Relaxed crystal structures

PdAsS (P213), relaxed in PBE:
{"group": "P2_13", "cell": {"a": 6.023}, "sites": [["Pd", "4a", 0.251, 0.251, 0.251], ["As", "4a", 0.6366, 0.6366, 0.6366], ["S", "4a", 0.8569, 0.8569, 0.8569]]}

PdSbS (P213), relaxed in PBE:
{"group": "P2_13", "cell": {"a": 6.271}, "sites": [["Pd", "4a", 0.2613, 0.2613, 0.2613], ["Sb", "4a", 0.629, 0.629, 0.629], ["S", "4a", 0.8614, 0.8614, 0.8614]]}

LiMgPdGe (F-43m), relaxed in PBE:
{"group": "F-43m", "cell": {"a": 6.27}, "sites": [["Ge", "4a", 0, 0, 0], ["Mg", "4b", 0.5, 0.5, 0.5], ["Pd", "4c", 0.25, 0.25, 0.25], ["Li", "4d", 0.75, 0.75, 0.75]]}

LiPdGa2 (Fm-3m), relaxed in PBE:
{"group": "Fm-3m", "cell": {"a": 6.186}, "sites": [["Pd", "4a", 0, 0, 0], ["Li", "4b", 0.5, 0.5, 0.5], ["Ga", "8c", 0.25, 0.25, 0.25]]}

MgPd2Ga (Fm-3m), relaxed in PBE:
{"group": "Fm-3m", "cell": {"a": 6.265}, "sites": [["Ga", "4a", 0, 0, 0], ["Mg", "4b", 0.5, 0.5, 0.5], ["Pd", "8c", 0.25, 0.25, 0.25]]}

PdGa (Pm-3m), relaxed in PBE:
{"group": "Pm-3m", "cell": {"a": 3.115}, "sites": [["Pd", "1a", 0, 0, 0], ["Ga", "1b", 0.5, 0.5, 0.5]]}

Li2PdSn (F-43m), relaxed in PBE:
{"group": "F-43m", "cell": {"a": 6.382}, "sites": [["Sn", "4a", 0, 0, 0], ["Li", "4b", 0.5, 0.5, 0.5], ["Pd", "4c", 0.25, 0.25, 0.25], ["Li", "4d", 0.75, 0.75, 0.75]]}

LiPdAl2 (Fm-3m), relaxed in PBE:
{"group": "Fm-3m", "cell": {"a": 6.105}, "sites": [["Pd", "4a", 0, 0, 0], ["Li", "4b", 0.5, 0.5, 0.5], ["Al", "8c", 0.25, 0.25, 0.25]]}

LiMgPd2 (Fm-3m), relaxed in PBE:
{"group": "Fm-3m", "cell": {"a": 6.195}, "sites": [["Li", "4a", 0, 0, 0], ["Mg", "4b", 0.5, 0.5, 0.5], ["Pd", "8c", 0.25, 0.25, 0.25]]}

Li2PdGe (F-43m), relaxed in PBE:
{"group": "F-43m", "cell": {"a": 6.073}, "sites": [["Ge", "4a", 0, 0, 0], ["Li", "4b", 0.5, 0.5, 0.5], ["Pd", "4c", 0.25, 0.25, 0.25], ["Li", "4d", 0.75, 0.75, 0.75]]}

LiPd2Ge (Fm-3m), relaxed in PBE:
{"group": "Fm-3m", "cell": {"a": 6.08}, "sites": [["Li", "4a", 0, 0, 0], ["Pd", "8c", 0.25, 0.25, 0.25], ["Ge", "4b", 0.5, 0.5, 0.5]]}

MgPd2Al (Fm-3m), relaxed in PBE:
{"group": "Fm-3m", "cell": {"a": 6.245}, "sites": [["Al", "4a", 0, 0, 0], ["Mg", "4b", 0.5, 0.5, 0.5], ["Pd", "8c", 0.25, 0.25, 0.25]]}

Li2PdGa (F-43m), relaxed in PBE:
{"group": "F-43m", "cell": {"a": 6.1}, "sites": [["Ga", "4a", 0, 0, 0], ["Li", "4b", 0.5, 0.5, 0.5], ["Pd", "4c", 0.25, 0.25, 0.25], ["Li", "4d", 0.75, 0.75, 0.75]]}
